Relaxed structures: amorphous SiO2/HfO2 with an oxide layer of 75% Sc and 25% W

Each slab has the added oxide between SiO2 below and HfO2 above. Learned potentials melted, quenched and relaxed it. DFT then relaxed only its middle, for up to 12 steps.

A slab (Hf24O111Sc6Si24W2), relaxed in r2SCAN:
167
Lattice="10.5 0 0 0 10.5 0 0 0 30" pbc="T T F"
O 2.996 5.014 5.438
O 5.366 3.873 5.839
O 5.246 6.572 5.779
Si 4.455 5.193 6.141
O 0.257 4.085 6.403
O 7.318 8.254 6.374
Si 1.819 4.564 6.506
O 7.016 1.911 6.578
O 10.146 8.079 6.728
Si 5.887 7.631 6.864
O 3.101 0.407 6.959
O 2.465 3.141 7.027
Si 5.922 2.995 7.099
O 4.772 8.794 7.116
O 1.563 6.036 7.169
Si 8.675 8.676 7.211
O 8.685 10.321 7.26
O 2.119 8.527 7.545
Si 8.118 1.306 7.612
Si 0.922 7.451 7.608
Si 3.167 1.871 7.707
O 9.255 2.443 7.723
Si 3.418 9.474 7.692
O 4.248 5.209 7.799
O 4.739 2.2 7.855
Si 10.026 3.853 7.856
O 6.521 4.073 8.19
O 6.17 6.789 8.237
O 9.201 5.213 8.256
O 8.483 7.932 8.637
Si 5.619 5.339 8.709
O 7.323 1.287 9.026
O 0.644 3.569 9.01
O 0.328 7.123 9.102
O 2.486 1.594 9.163
Si 9.276 6.598 9.155
O 3.622 9.763 9.295
O 1.105 9.973 9.967
Si 2.527 0.243 10.072
O 5.303 5.246 10.282
O 8.981 10.191 10.263
Si 7.609 0.542 10.445
Si 0.367 3.169 10.581
O 8.704 6.392 10.633
Si 10.409 0.015 10.922
O 0.157 1.627 10.869
O 6.383 10.132 10.86
O 9.532 3.97 11.072
O 4.635 7.61 11.293
Sc 4.707 9.507 11.429
O 3.132 0.266 11.551
O 7.901 1.597 11.637
O 1.549 3.653 11.61
Si 4.742 6.065 11.575
Si 9.409 5.449 11.721
O 3.241 5.568 11.996
O 0.432 5.977 11.973
Si 1.754 5.09 12.335
O 0.037 9.935 12.398
O 5.751 5.757 12.826
O 8.436 5.484 13.003
Si 7.855 2.126 13.145
O 6.812 3.378 13.134
Si 6.974 4.937 13.454
O 5.245 9.448 13.65
O 9.273 2.56 13.744
O 2.136 7.729 13.692
O 1.639 4.992 13.985
Sc 0.995 9.531 13.992
O 7.062 0.994 14.067
Si 6.447 10.158 14.639
Sc 0.394 3.011 14.796
O 0.459 0.837 14.945
O 2.885 10.238 14.906
W 2.556 6.523 14.965
Si 4.183 9.313 14.953
O 7.02 5.073 15.1
O 3.905 5.343 15.211
O 10.41 8.421 15.221
O 7.507 9.115 15.172
O 9.746 4.57 15.547
O 3.919 7.846 15.524
O 2.286 2.791 15.885
O 5.262 10.27 15.86
W 8.262 4.79 16.445
Hf 8.934 8.475 16.38
Si 0.173 0.879 16.512
Sc 3.376 1.171 16.474
O 1.621 6.375 16.456
O 8.409 6.58 16.725
O 10.322 2.433 16.801
Sc 3.344 4.207 16.755
O 7.601 3.124 16.886
O 4.677 2.732 16.954
O 9.626 10.287 17.1
O 1.515 0.556 17.433
O 4.108 0.588 18.302
Hf 6.125 3.028 18.322
O 9.711 4.747 18.302
O 7.095 4.992 18.298
O 1.853 4.618 18.361
O 4.537 4.903 18.434
O 9.781 8.088 18.396
O 7.073 8.208 18.405
O 6.815 1.138 18.554
O 4.529 8.107 18.581
O 1.748 8.173 18.555
Hf 0.414 3.036 18.734
Hf 0.743 6.416 18.721
Sc 5.799 9.854 18.801
Hf 5.849 6.57 18.923
Hf 0.505 9.804 18.852
O 10.012 1.234 19.123
O 2.13 2.682 19.81
Hf 3.277 4.583 20.002
Hf 8.495 4.786 20.035
Hf 3.192 8.219 20.032
Hf 8.432 8.189 20.027
Hf 3.4 1.122 20.06
Hf 8.257 1.156 20.063
O 7.43 3.051 20.061
O 2.067 10.075 20.145
O 2.134 6.342 20.187
O 7.324 9.887 20.298
O 4.643 2.91 20.351
O 9.929 6.423 20.394
O 7.304 6.479 20.364
O 9.993 3.339 20.491
O 4.621 6.391 20.532
O 9.865 9.694 20.514
O 4.628 9.905 20.541
O 8.73 1.196 22.148
O 8.731 4.673 22.149
O 8.744 8.184 22.144
O 3.479 1.195 22.159
O 3.48 4.674 22.157
O 3.493 8.184 22.154
O 0.771 8.182 22.345
O 6.019 8.183 22.342
O 0.76 1.186 22.354
O 6.008 1.186 22.354
O 0.76 4.679 22.355
O 6.009 4.679 22.353
Hf 4.892 2.933 22.645
Hf 10.144 2.932 22.638
Hf 4.904 6.432 22.636
Hf 10.156 6.43 22.631
Hf 4.903 9.933 22.637
Hf 10.156 9.933 22.63
Hf 2.234 1.183 23.745
Hf 7.487 1.185 23.737
Hf 2.235 4.679 23.744
Hf 7.487 4.679 23.737
Hf 2.242 8.181 23.738
Hf 7.493 8.182 23.73
O 3.53 2.935 24.126
O 8.78 2.934 24.117
O 3.538 6.431 24.108
O 8.788 6.431 24.1
O 3.538 9.935 24.11
O 8.789 9.935 24.099
O 1.086 2.932 24.168
O 6.339 2.934 24.166
O 1.097 6.435 24.162
O 6.348 6.437 24.158
O 1.096 9.929 24.161
O 6.349 9.93 24.16

A slab (Hf24O111Sc6Si24W2), relaxed in r2SCAN:
167
Lattice="10.5 0 0 0 10.5 0 0 0 29" pbc="T T F"
O 10.183 8.895 5.133
O 0.717 1.18 5.356
O 9.416 6.224 5.404
O 10.373 3.712 5.482
O 7.665 4.291 5.754
Si 0.645 10.102 5.828
O 4.187 0.811 5.851
O 5.076 3.48 5.896
Si 9.2 7.764 5.899
O 2.51 2.918 6.033
O 7.568 8.087 5.953
O 2.205 9.547 5.984
Si 9.216 4.729 6.058
Si 0.905 2.618 6.159
O 4.89 8.663 6.306
Si 3.995 2.358 6.425
Si 6.223 4.49 6.502
O 5.842 6.102 6.463
Si 3.746 9.859 6.524
Si 6.169 7.696 6.762
O 10.27 10.38 7.161
O 9.73 7.758 7.434
O 9.373 4.705 7.688
O 0.59 2.769 7.779
O 4.166 2.169 8.045
O 6.368 3.982 8.029
O 3.679 10.112 8.144
Si 9.988 9.17 8.175
O 6.127 0.39 8.326
O 6.428 7.874 8.385
Si 10.389 3.931 8.7
Si 4.596 0.791 8.807
O 0.977 9.071 8.795
O 8.571 9.499 8.852
Si 7.481 0.151 9.306
O 0.909 5.111 9.32
O 8.017 1.676 9.373
Si 5.987 4.28 9.556
O 5.299 5.738 9.584
Si 5.952 7.203 9.85
O 9.833 3.288 10.049
O 5.038 3.195 10.331
O 7.4 4.159 10.329
O 4.583 0.546 10.376
Si 1.089 9.107 10.405
Si 8.344 2.843 10.452
Si 0.701 6.055 10.639
O 1.369 7.548 10.719
O 9.612 6.267 10.779
O 7.2 6.892 10.814
O 4.931 8.021 10.817
O 2.153 10.19 10.909
O 7.471 10.164 10.906
O 10.178 9.693 10.967
Si 3.503 0.274 11.55
Si 4.343 3.114 11.792
Si 8.444 6.697 11.787
Si 8.788 9.76 11.794
O 8.249 2.35 11.945
O 3.617 4.509 11.988
O 1.247 5.4 12.009
O 3.369 1.831 12.067
Si 4.511 8.084 12.432
O 8.674 8.229 12.389
O 4.007 9.656 12.59
O 3.285 7.005 12.688
Si 2.658 5.517 12.801
O 5.46 3.046 12.98
O 8.987 0.036 13.176
O 8.52 5.968 13.222
O 5.622 7.822 13.546
O 10.2 3.388 13.726
Hf 8.705 1.924 13.798
O 1.756 1.077 14.208
O 2.362 4.867 14.275
O 6.832 1.526 14.528
Sc 9.045 7.858 14.469
Sc 1.355 3.066 14.738
W 6.054 3.458 14.682
O 5.562 5.133 14.719
Sc 9.512 4.948 14.755
O 7.85 3.748 14.921
O 0.081 6.714 15.006
Sc 5.402 7.11 15.436
O 3.946 0.078 15.519
O 9.769 1.443 15.486
O 3.476 6.983 15.604
W 2.236 0.448 15.806
O 7.627 7.25 15.764
O 9.242 9.264 15.838
Sc 5.844 0.588 16.017
O 5.141 2.829 16.097
O 0.538 4.285 16.081
Hf 1.817 6.188 16.107
O 1.214 9.533 16.142
Si 9.267 0.283 16.429
O 5.653 8.955 16.549
O 1.99 2.048 16.632
O 7.7 0.218 16.894
Hf 7.633 8.618 17.214
O 5.519 5.935 17.636
O 1.772 7.466 17.676
O 10.091 0.301 17.831
O 2.441 5.003 17.82
O 5.431 0.676 17.937
O 9.801 5.642 17.881
Sc 4.599 4.124 18.135
O 2.644 10.25 18.104
Hf 0.382 4.008 18.159
O 9.246 2.906 18.381
O 9.271 8.306 18.437
Hf 0.768 9.103 18.374
Hf 4.579 9.358 18.381
O 6.282 3.402 18.853
O 6.457 8.414 18.912
O 3.918 2.555 19.267
Hf 2.421 6.45 19.439
O 3.982 7.77 19.418
Hf 9.61 1.399 19.526
O 0.996 2.504 19.471
Hf 5.867 6.549 19.481
Hf 9.581 6.619 19.548
Hf 2.526 1.248 19.589
Hf 5.924 1.678 19.583
O 7.743 0.676 19.933
O 0.851 7.794 19.909
O 0.706 5.216 19.977
O 4.221 5.289 19.972
O 7.732 5.852 19.98
O 0.737 10.487 20.024
O 4.323 0.049 20.088
O 2.488 1.303 21.683
O 5.988 1.3 21.683
O 9.494 1.305 21.684
O 5.991 6.549 21.679
O 2.487 6.552 21.681
O 9.499 6.555 21.682
O 2.485 4.025 21.879
O 5.987 4.022 21.876
O 9.488 4.025 21.876
O 2.489 9.275 21.882
O 5.988 9.273 21.877
O 9.49 9.275 21.881
Hf 0.737 5.142 22.165
Hf 4.236 5.137 22.161
Hf 7.737 5.137 22.163
Hf 0.739 10.39 22.169
Hf 4.238 10.389 22.168
Hf 7.738 10.387 22.168
Hf 2.484 2.552 23.268
Hf 5.985 2.551 23.268
Hf 9.488 2.554 23.268
Hf 2.489 7.801 23.268
Hf 5.988 7.799 23.266
Hf 9.491 7.803 23.27
O 0.738 1.261 23.641
O 4.236 1.256 23.641
O 7.734 1.256 23.639
O 0.738 6.509 23.642
O 4.239 6.504 23.635
O 7.739 6.506 23.635
O 0.734 3.703 23.695
O 4.237 3.697 23.689
O 7.736 3.698 23.69
O 4.24 8.946 23.693
O 7.737 8.947 23.694
O 0.74 8.951 23.698

A slab (Hf24O111Sc6Si24W2), relaxed in r2SCAN:
167
Lattice="10.5 0 0 0 10.5 0 0 0 29" pbc="T T F"
O 1.71 0.561 5.074
O 2.025 3.406 5.201
O 8.828 3.955 5.512
O 2.77 6.049 5.463
O 9.518 6.581 5.453
O 10.242 9.147 5.547
O 4.935 7.755 5.576
O 2.35 8.626 5.581
Si 1.447 2 5.794
O 10.325 1.927 5.917
Si 1.227 9.735 5.917
O 7.623 1.511 6.022
Si 3.375 7.465 6.032
O 7.717 8.217 6.128
Si 2.111 4.739 6.177
Si 9.323 7.994 6.236
Si 8.882 2.516 6.289
Si 9.522 5.212 6.296
Si 6.15 8.318 6.548
O 5.924 9.937 6.64
O 0.576 4.932 6.676
Si 6.875 0.625 7.188
O 2.175 1.933 7.252
O 3.033 4.495 7.473
O 1.116 10.161 7.506
O 8.635 5.38 7.663
O 3.365 7.484 7.657
O 9.944 7.774 7.742
O 8.842 2.826 7.887
O 5.944 7.46 7.928
O 8.086 10.448 8.033
O 5.98 1.523 8.18
Si 1.67 0.915 8.404
Si 8.258 4.146 8.639
Si 4.543 7.228 8.746
O 6.67 3.954 8.862
O 0.191 1.309 8.998
Si 3.412 4.413 9.033
Si 9.246 0.512 9.137
Si 5.816 2.639 9.336
O 4.293 3.107 9.341
Si 9.998 8.082 9.34
O 4.292 5.745 9.358
O 2.746 0.626 9.513
O 9.636 9.586 9.756
O 1.024 7.907 9.95
O 2.122 4.181 9.991
O 9.085 4.37 9.981
O 4.52 8.223 10.009
O 8.492 1.451 10.175
O 9.023 7.231 10.352
O 6.175 2.113 10.837
Si 2.635 0.567 11.132
Si 7.645 1.786 11.502
Si 1.912 3.589 11.509
Si 9.377 4.114 11.537
Si 1.292 8.458 11.462
Si 4.207 8.646 11.529
O 3.958 10.234 11.508
O 1.391 10.081 11.566
O 2.505 2.061 11.697
O 0.314 3.423 11.746
Si 9.158 7.082 11.977
O 2.766 7.897 12.002
O 8.212 3.184 12.141
O 9.331 5.525 12.309
O 0.096 7.834 12.399
O 2.551 4.629 12.536
O 5.403 8.261 12.519
O 7.872 0.659 12.585
O 7.883 7.578 12.845
Si 6.595 8.226 13.63
O 4.619 0.212 13.811
Sc 2.173 5.991 13.848
O 7.179 9.501 14.436
Sc 8.44 0.66 14.474
O 0.543 5.354 14.544
O 10.442 10.169 14.546
O 6.69 2.078 14.609
O 3.614 2.538 14.848
W 5.019 1.413 14.947
O 5.888 7.554 14.974
O 2.168 8.093 14.963
O 3.613 5.634 15.312
O 9.138 2.501 15.467
W 1.072 9.402 15.659
Hf 10.28 4.111 15.832
Sc 4.036 7.435 16.011
O 8.534 5.06 16.2
O 5.269 0.164 16.346
Sc 7.352 3.335 16.326
O 2.16 0.15 16.36
Sc 3.639 3.899 16.385
Sc 6.728 8.918 16.443
O 8.262 10.372 16.475
O 5.387 2.777 16.705
O 1.689 4.258 16.75
O 0.16 8.96 17.086
O 5.046 8.25 17.545
O 2.747 7.332 17.633
O 7.656 7.518 17.772
O 10.015 4.056 17.9
O 7.382 2.023 17.998
O 3.375 2.12 18.017
Hf 5.342 1.118 18.136
Hf 8.761 0.483 18.247
O 0.114 1.389 18.214
O 6.932 4.569 18.236
Hf 8.634 5.699 18.238
O 0.018 6.625 18.193
Hf 1.805 5.652 18.256
Hf 2.016 0.606 18.422
O 3.754 4.786 18.391
O 6.728 10.145 18.73
O 3.95 10.294 18.921
Hf 3.677 8.277 19.205
O 1.664 9.414 19.362
Hf 0.125 8.131 19.547
Hf 7.155 8.325 19.543
O 9.095 9.467 19.482
Hf 10.476 3.067 19.58
Hf 3.395 3.311 19.653
Hf 7.284 3.255 19.669
O 1.602 4.31 19.771
O 5.337 2.324 19.919
O 8.882 4.415 19.988
O 1.93 6.995 20.048
O 1.856 1.838 20.085
O 8.791 1.818 20.076
O 8.738 7.032 20.076
O 5.366 7.424 20.068
O 0.075 3.061 21.723
O 3.581 3.057 21.729
O 7.082 3.064 21.734
O 0.081 8.306 21.719
O 3.59 8.305 21.724
O 7.097 8.312 21.728
O 0.083 0.533 21.913
O 3.589 0.53 21.916
O 7.087 0.534 21.924
O 0.085 5.778 21.921
O 3.587 5.778 21.925
O 7.086 5.784 21.931
Hf 1.834 1.645 22.202
Hf 5.337 1.648 22.215
Hf 8.835 1.652 22.208
Hf 1.836 6.891 22.206
Hf 5.337 6.896 22.213
Hf 8.839 6.899 22.21
Hf 0.082 4.308 23.313
Hf 3.582 4.307 23.317
Hf 7.084 4.314 23.321
Hf 0.087 9.56 23.303
Hf 3.588 9.559 23.307
Hf 7.092 9.562 23.313
O 1.837 0.205 23.727
O 5.337 0.205 23.737
O 8.839 0.211 23.735
O 1.827 3.011 23.678
O 5.329 3.014 23.691
O 8.835 3.018 23.686
O 1.834 5.455 23.74
O 5.331 5.457 23.745
O 8.836 5.462 23.742
O 1.836 8.264 23.672
O 5.342 8.264 23.683
O 8.846 8.268 23.685

A slab (Hf24O111Sc6Si24W2), relaxed in r2SCAN:
167
Lattice="10.5 0 0 0 10.5 0 0 0 29" pbc="T T F"
O 8.546 9.016 5.188
O 9.991 1.163 5.385
O 8.214 6.169 5.417
O 1.482 3.083 5.813
O 9.409 3.753 5.83
Si 9.007 10.452 5.939
O 6.736 4.058 6.013
Si 7.879 7.685 5.951
O 2.165 5.665 6.096
O 6.249 7.796 6.106
O 7.59 0.715 6.156
Si 10.462 2.546 6.174
Si 8.198 4.75 6.26
O 4.088 3.887 6.434
O 3.49 7.952 6.4
Si 2.477 4.132 6.581
O 5.176 10.099 6.622
Si 4.969 8.501 6.844
Si 2.273 7.023 6.995
O 0.841 7.789 7.044
Si 5.566 3.624 7.062
Si 6.334 0.602 7.174
O 9.816 9.944 7.264
O 5.664 2.043 7.374
O 8.616 7.689 7.389
O 10.492 2.224 7.756
Si 10.016 8.405 7.765
O 8.33 4.993 7.877
O 2.137 4.033 8.166
O 4.992 8.235 8.433
O 6.987 0.029 8.539
O 5.89 4.426 8.461
O 2.608 6.528 8.52
Si 10.282 1.438 9.115
O 8.692 1.698 9.108
Si 7.31 4.896 9.141
Si 2.022 5.17 9.309
O 0.477 0.019 9.382
O 9.671 8.197 9.413
O 7.279 6.474 9.563
Si 7.526 0.924 9.855
O 0.547 5.272 9.918
Si 5.38 8.715 9.944
Si 8.207 7.653 10.159
O 6.253 1.784 10.291
O 8.004 4.132 10.346
O 6.988 8.76 10.329
O 4.73 10.18 10.253
O 3.751 2.135 10.52
O 0.31 2.283 10.461
O 3.049 4.67 10.466
Sc 1.337 9.257 10.62
O 4.492 7.762 10.916
Si 4.941 1.123 10.986
Sc 9.786 4.237 11.08
O 8.292 0.581 11.277
Si 3.286 3.388 11.396
O 2.068 0.295 11.542
O 8.74 7.191 11.61
Si 1.102 1.543 11.765
O 0.716 7.978 11.873
O 1.861 2.943 12.23
Si 4.238 7.215 12.415
O 2.863 6.419 12.536
O 5.124 1.1 12.571
Si 8.861 1.358 12.614
Si 10.058 7.129 12.584
O 10.453 0.95 12.74
O 9.036 3.002 12.685
O 4.165 3.748 12.688
O 10.257 5.474 12.796
O 5.534 6.36 12.87
O 4.098 8.546 13.44
Sc 2.789 4.902 13.732
O 8.005 0.745 13.825
O 9.765 7.763 14.043
Sc 5.081 2.218 14.172
O 6.376 3.918 14.164
Sc 9.774 4.154 14.392
W 5.814 5.549 14.614
O 7.186 6.701 14.804
O 3.874 0.493 14.91
O 4.025 5.933 14.875
O 1.281 4.35 15.132
W 3.738 9.267 15.087
O 3.62 3.245 15.185
O 9.475 2.344 15.461
Hf 8.824 7.401 15.714
O 2.142 8.828 15.738
Hf 8.139 0.679 15.776
O 9.488 5.449 15.843
O 6.4 1.641 16.031
Si 2.296 3.371 16.038
O 7.832 9.185 16.064
O 5.035 8.819 16.221
O 1.495 1.996 16.254
O 5.824 5.238 16.446
Si 10.466 2.093 16.758
O 9.928 0.635 17.236
O 10.231 7.543 17.244
Sc 0.537 5.504 17.298
O 2.367 4.179 17.451
O 10.245 3.435 17.649
O 2.335 0.002 17.743
O 7.689 7.127 17.707
O 2.204 7.036 17.819
Hf 6.489 8.977 17.817
O 7.599 0.331 17.876
Hf 1.309 8.827 17.859
Hf 6.264 1.884 18.108
O 7.297 3.691 18.086
Hf 6.312 5.602 18.291
O 4.4 2.296 18.596
O 5.275 7.483 18.591
O 5.251 10.41 18.588
O 10.002 5.53 19.043
O 4.626 5.12 19.24
Hf 3.423 0.389 19.258
Hf 3.128 3.713 19.315
Hf 8.95 3.694 19.326
Hf 9.018 7.312 19.296
O 10.229 9.067 19.276
Hf 9.031 0.311 19.37
Hf 3.479 6.955 19.351
O 9.931 1.976 19.687
O 2.55 8.876 19.696
O 7.602 8.905 19.692
O 7.4 1.869 19.846
O 2.252 1.967 19.87
O 2.181 5.433 19.888
O 7.627 5.56 19.868
O 3.468 0.188 21.456
O 8.72 0.19 21.465
O 3.467 3.692 21.458
O 8.717 3.693 21.465
O 3.469 7.191 21.456
O 8.719 7.189 21.463
O 0.94 0.196 21.655
O 6.192 0.198 21.655
O 0.939 3.695 21.653
O 6.191 3.697 21.656
O 0.941 7.194 21.655
O 6.193 7.197 21.657
Hf 2.054 1.946 21.94
Hf 7.306 1.946 21.947
Hf 2.055 5.445 21.941
Hf 7.307 5.446 21.949
Hf 2.056 8.945 21.941
Hf 7.308 8.946 21.948
Hf 4.719 0.194 23.041
Hf 9.972 0.195 23.048
Hf 4.72 3.695 23.042
Hf 9.972 3.695 23.047
Hf 4.72 7.195 23.043
Hf 9.972 7.194 23.047
O 3.425 1.943 23.411
O 8.676 1.946 23.42
O 3.426 5.446 23.412
O 8.677 5.447 23.423
O 3.426 8.943 23.414
O 8.678 8.942 23.422
O 0.618 1.946 23.469
O 5.866 1.945 23.469
O 0.619 5.444 23.467
O 5.866 5.445 23.47
O 0.618 8.946 23.468
O 5.866 8.947 23.469

A slab (Hf24O111Sc6Si24W2), relaxed in r2SCAN:
167
Lattice="10.5 0 0 0 10.5 0 0 0 29" pbc="T T F"
O 1.194 2.421 5.075
O 9.444 0.815 5.434
O 3.773 2.955 5.5
O 1.853 4.984 5.457
O 1.628 7.661 5.553
O 5.391 8.342 5.709
O 7.312 9.922 5.733
O 5.031 0.62 5.849
Si 2.246 3.444 5.792
O 3.962 6.274 5.779
Si 0.433 1.247 5.896
O 1.341 10.381 5.853
O 9.752 8.802 6.023
Si 2.404 6.354 6.147
O 6.418 5.698 6.28
Si 0.856 8.887 6.291
Si 5.823 9.786 6.322
Si 8.786 10.09 6.286
Si 4.861 2.137 6.407
O 6.269 3.005 6.419
Si 5.295 6.881 6.422
Si 6.443 4.4 7.272
O 0.125 1.775 7.4
O 2.088 3.343 7.391
O 2.34 6.485 7.777
O 1.108 8.76 7.888
O 8.699 10.322 7.901
O 4.353 1.982 7.958
O 5.27 7.155 8.024
O 5.719 9.681 7.951
O 5.158 4.375 8.267
O 7.704 4.504 8.303
Si 0.986 2.712 8.38
Si 1.553 7.498 8.79
Si 5.941 8.342 8.88
O 0.121 3.906 9.027
Si 4.625 3.083 9.123
O 0.235 6.669 9.203
O 7.513 8.309 9.234
Si 8.377 9.689 9.318
O 1.539 1.852 9.645
Si 0.175 5.24 9.944
Si 7.881 4.511 9.954
O 2.473 7.828 10.039
O 9.805 9.303 9.973
O 7.591 0.344 10.126
O 5.632 2.209 10.063
O 3.462 3.623 10.111
O 3.054 10.299 10.087
O 5.055 8.539 10.225
O 8.049 2.959 10.459
O 9.19 5.244 10.572
O 6.624 5.273 10.616
Si 7.03 1.738 10.684
Si 3.537 8.853 10.716
Si 2.089 0.877 10.796
O 1.489 5.184 10.888
Si 2.988 4.695 11.273
O 4.17 5.814 11.415
Si 10.234 9.499 11.491
O 0.784 0.218 11.581
Si 5.659 5.283 11.938
O 2.879 1.367 12.146
O 6.857 1.397 12.297
O 3.32 8.893 12.298
O 5.462 3.752 12.382
O 0.358 8.297 12.435
O 8.828 9.51 12.38
O 2.818 4.062 12.759
O 6.295 6.239 13.085
Sc 4.195 2.526 13.251
Si 9.53 8.431 13.437
Sc 2.769 10.274 13.547
O 9.03 7.086 14.039
O 4.506 0.299 14.122
W 7.344 1.62 14.059
O 8.92 2.36 14.242
O 9.837 9.487 14.646
O 6.111 2.69 14.733
Sc 2.588 4.8 14.712
Si 6.039 6.291 14.723
O 4.8 5.228 14.903
O 7.225 0.118 14.985
O 3.221 2.887 15.03
O 0.585 4.771 15.078
O 5.729 7.852 15.153
O 1.721 0.345 15.411
O 7.296 5.71 15.629
Sc 9.392 5.909 15.58
Hf 5.347 9.762 15.743
Sc 10.366 3.022 15.879
Sc 4.752 3.518 16.217
W 0.161 9.987 16.189
O 1.043 8.306 16.306
O 9.954 1.144 16.402
O 4.856 1.154 16.6
O 8.96 4.085 16.591
O 3.148 4.973 16.631
O 3.56 9.372 16.615
Hf 3.025 0.934 17.19
O 9.344 9.463 17.529
O 9.094 6.656 17.582
O 6.184 3.557 17.685
O 6.341 9.548 17.659
O 0.888 3.105 17.756
Hf 7.672 4.915 17.881
O 1.231 10.242 17.907
O 6.528 6.603 18.035
Hf 2.272 8.376 18.009
O 3.6 2.776 18.144
O 1.458 6.438 18.164
Hf 7.827 8.23 18.234
Hf 2.33 4.505 18.316
O 3.501 0.097 18.936
O 4.002 7.958 18.984
O 9.107 1.269 19.323
O 9.144 4.684 19.293
Hf 5.217 3.132 19.412
Hf 10.353 6.483 19.407
Hf 5.27 9.989 19.372
Hf 10.261 2.845 19.494
O 3.954 4.906 19.491
Hf 5.196 6.511 19.529
Hf 10.299 10.163 19.464
O 9.126 8.226 19.744
O 1.169 8.37 19.818
O 6.044 1.305 19.853
O 6.482 4.736 19.921
O 1.059 1.307 20.004
O 1.079 4.713 19.986
O 6.449 8.293 19.957
O 5.214 3.031 21.579
O 10.464 3.032 21.577
O 5.213 6.534 21.577
O 10.463 6.534 21.576
O 5.213 10.031 21.576
O 10.463 10.034 21.575
O 2.492 3.025 21.773
O 7.742 3.026 21.774
O 2.491 6.524 21.773
O 7.742 6.524 21.775
O 2.491 10.025 21.773
O 7.741 10.025 21.772
Hf 1.378 1.275 22.062
Hf 6.628 1.275 22.061
Hf 1.379 4.775 22.061
Hf 6.629 4.777 22.062
Hf 1.379 8.275 22.059
Hf 6.629 8.275 22.061
Hf 3.964 3.024 23.163
Hf 9.215 3.026 23.163
Hf 3.964 6.524 23.162
Hf 9.215 6.525 23.161
Hf 3.965 10.024 23.161
Hf 9.215 10.025 23.162
O 0.01 1.28 23.535
O 5.26 1.277 23.533
O 0.01 4.78 23.531
O 5.259 4.779 23.534
O 0.01 8.28 23.532
O 5.26 8.28 23.534
O 2.819 1.274 23.587
O 8.069 1.275 23.586
O 2.818 4.774 23.587
O 8.069 4.775 23.59
O 2.819 8.274 23.585
O 8.07 8.275 23.587
